Relaxed structures: R-3c Al2O3(01-12) on P3121 GeO2(10-11)

3 cells of Al2O3(01-12) on 2 of GeO2(10-11), with [01-1-1] along [1-210]; the film is strained by −0.6% and −3.7% in the plane and +1.8% along its normal. The learned potential PET-MAD placed the film on the substrate, for up to three pairs of terminations. DFT then relaxed up to 6 Å on each side of the interface, with the rest of the substrate held and the rest of the film rigid, and the same atoms of each slab alone.

The strained slab of R-3c Al2O3(01-12) alone (60 Al and 90 O atoms), relaxed in r2SCAN+rVV10:
150
Lattice="4.9275 0 0 0 14.1621 0 0 0 30.24" pbc="T T F"
O 1.059 0.227 7.003
O 3.522 1.109 7.004
O 1.058 4.947 7.004
O 3.522 5.83 7.004
O 1.058 9.668 7.003
O 3.522 10.55 7.004
Al 0.226 1.722 7.409
Al 2.69 4.335 7.409
Al 0.226 6.442 7.409
Al 2.69 9.056 7.409
Al 0.226 11.163 7.409
Al 2.69 13.776 7.409
O 1.633 2.77 7.957
O 4.097 3.286 7.957
O 1.633 7.491 7.957
O 4.097 8.007 7.957
O 1.633 12.211 7.957
O 4.097 12.728 7.957
Al 3.021 1.861 8.742
Al 0.557 4.195 8.741
Al 3.021 6.582 8.742
Al 0.557 8.916 8.741
Al 3.021 11.303 8.742
Al 0.557 13.637 8.741
O 2.308 0.207 9.174
O 4.772 1.129 9.174
O 2.308 4.928 9.174
O 4.772 5.849 9.174
O 2.308 9.648 9.174
O 4.772 10.57 9.174
O 3.091 2.572 10.472
O 0.627 3.485 10.472
O 3.091 7.292 10.472
O 0.627 8.206 10.472
O 3.091 12.013 10.472
O 0.627 12.926 10.472
Al 4.817 1.848 10.853
Al 2.353 4.208 10.853
Al 4.817 6.569 10.853
Al 2.353 8.929 10.853
Al 4.817 11.29 10.853
Al 2.353 13.65 10.852
O 3.74 0.407 11.593
O 1.277 0.928 11.592
O 3.74 5.128 11.593
O 1.277 5.649 11.592
O 3.741 9.849 11.593
O 1.277 10.37 11.592
Al 2.665 1.846 12.319
Al 0.201 4.21 12.318
Al 2.665 6.567 12.319
Al 0.201 8.931 12.318
Al 2.665 11.287 12.319
Al 0.201 13.652 12.318
O 4.395 2.566 12.666
O 1.931 3.489 12.665
O 4.395 7.287 12.666
O 1.931 8.21 12.665
O 4.395 12.008 12.666
O 1.931 12.931 12.665
O 0.282 0.208 14.028
O 2.744 1.128 14.029
O 0.282 4.929 14.028
O 2.744 5.849 14.029
O 0.282 9.649 14.028
O 2.744 10.57 14.029
Al 4.473 1.85 14.377
Al 2.009 4.206 14.376
Al 4.473 6.571 14.377
Al 2.009 8.927 14.376
Al 4.473 11.291 14.377
Al 2.009 13.647 14.376
O 0.935 2.766 15.114
O 3.4 3.29 15.114
O 0.935 7.487 15.114
O 3.4 8.011 15.114
O 0.935 12.208 15.114
O 3.4 12.732 15.114
Al 2.325 1.85 15.853
Al 4.789 4.206 15.855
Al 2.325 6.571 15.853
Al 4.789 8.927 15.855
Al 2.325 11.291 15.853
Al 4.789 13.648 15.855
O 1.592 0.206 16.201
O 4.055 1.129 16.2
O 1.592 4.927 16.201
O 4.055 5.85 16.2
O 1.592 9.647 16.201
O 4.055 10.57 16.2
O 2.406 2.568 17.564
O 4.868 3.489 17.564
O 2.406 7.289 17.564
O 4.868 8.209 17.564
O 2.406 12.01 17.564
O 4.868 12.93 17.564
Al 4.133 1.846 17.911
Al 1.67 4.211 17.912
Al 4.133 6.566 17.911
Al 1.67 8.931 17.912
Al 4.133 11.287 17.911
Al 1.67 13.652 17.912
O 3.059 0.406 18.65
O 0.597 0.93 18.65
O 3.059 5.126 18.65
O 0.597 5.651 18.65
O 3.059 9.847 18.65
O 0.597 10.371 18.65
Al 1.986 1.848 19.388
Al 4.449 4.209 19.387
Al 1.986 6.569 19.388
Al 4.449 8.93 19.387
Al 1.986 11.289 19.388
Al 4.449 13.65 19.387
O 3.712 2.572 19.761
O 1.248 3.484 19.76
O 3.712 7.293 19.761
O 1.248 8.205 19.76
O 3.712 12.013 19.761
O 1.248 12.926 19.76
O 4.496 0.208 21.062
O 2.032 1.128 21.062
O 4.496 4.929 21.062
O 2.032 5.849 21.062
O 4.496 9.65 21.062
O 2.032 10.569 21.062
Al 3.783 1.864 21.494
Al 1.319 4.193 21.493
Al 3.783 6.585 21.494
Al 1.319 8.914 21.493
Al 3.783 11.305 21.494
Al 1.319 13.635 21.493
O 0.24 2.77 22.286
O 2.704 3.286 22.285
O 0.24 7.49 22.286
O 2.704 8.007 22.285
O 0.24 12.211 22.286
O 2.704 12.728 22.285
Al 1.647 1.719 22.825
Al 4.111 4.337 22.825
Al 1.647 6.44 22.825
Al 4.111 9.058 22.825
Al 1.647 11.161 22.825
Al 4.111 13.779 22.825
O 0.812 0.227 23.236
O 3.275 1.108 23.236
O 0.812 4.948 23.236
O 3.275 5.829 23.236
O 0.812 9.669 23.236
O 3.275 10.55 23.236
